Relaxed point defects in In3AlN4 (Cm)

Each is one defect in a periodic cell, named by the atoms that it adds and removes. Nearby atoms may have rearranged, and its site needn't be the most stable one. Unless it was free, the lattice is the bulk crystal's, which may come from another functional.

One interstitial Ni atom (Al8In24N32Ni, net moment 0.2 μB), relaxed in r2SCAN with the lattice free:
65
Lattice="12.6081 0.0339 0.0382 -9.8542 -6.9694 -5.3058 -9.8176 6.9073 -5.2941" pbc="T T T"
N -14.514 -0.011 -10.063
N -17.877 -0.659 -9.726
Al -5.129 -1.976 -8.379
Al -11.46 -0.015 -8.378
Ni -6.042 0.38 -8.364
Al -5.008 2.277 -8.174
In -8.594 -1.751 -8
In -2.367 0.028 -7.966
In -8.591 1.705 -8.035
N -9.753 -3.486 -7.473
N -3.455 -1.767 -7.457
N -9.76 -0.015 -7.478
N -9.712 3.451 -7.477
N -3.357 1.88 -7.401
N -12.893 -3.482 -7.128
N -6.593 -1.789 -7.105
N -12.937 -0.011 -7.136
N -6.566 1.778 -7.079
N -12.824 3.458 -7.107
In -0.238 -5.178 -5.794
In -6.498 -3.503 -5.799
In -0.207 -1.708 -5.792
In -6.471 -0.038 -5.762
In -0.205 1.743 -5.783
In -0.231 5.216 -5.762
In -6.557 3.511 -5.724
In -3.549 -5.209 -5.266
In -9.836 -3.484 -5.31
In -3.515 -1.736 -5.299
In -9.83 -0.016 -5.313
In -9.844 3.439 -5.308
In -3.544 5.224 -5.255
In -3.514 1.769 -5.244
N 1.639 -5.175 -4.819
N -4.635 -3.457 -4.786
N 1.667 -1.714 -4.785
N -4.603 0.011 -4.774
N 1.662 1.737 -4.77
N -4.659 3.484 -4.773
N 1.616 5.172 -4.77
N -1.683 -5.191 -4.099
N 4.66 -3.237 -4.117
N -1.67 -1.727 -4.114
N 4.645 0.041 -4.091
N -1.661 1.758 -4.094
N 4.612 3.328 -4.062
N -1.684 5.22 -4.084
Al -1.582 -3.449 -3.088
Al 4.729 -1.61 -3.071
Al -1.601 0.008 -3.106
Al -1.586 3.485 -3.072
Al 4.708 1.699 -3.043
In -4.955 -3.375 -2.704
In 1.272 -1.726 -2.707
In 7.585 0.056 -2.656
In 1.252 1.748 -2.697
In 7.582 3.488 -2.65
N 0.087 0.003 -2.237
N 6.406 -1.663 -2.131
N 6.399 1.76 -2.126
N 3.281 -1.748 -1.839
N -3.032 0.01 -1.819
N 3.245 1.724 -1.781
In 3.309 -0.026 -0.517
In -0.097 -0.042 -0.105
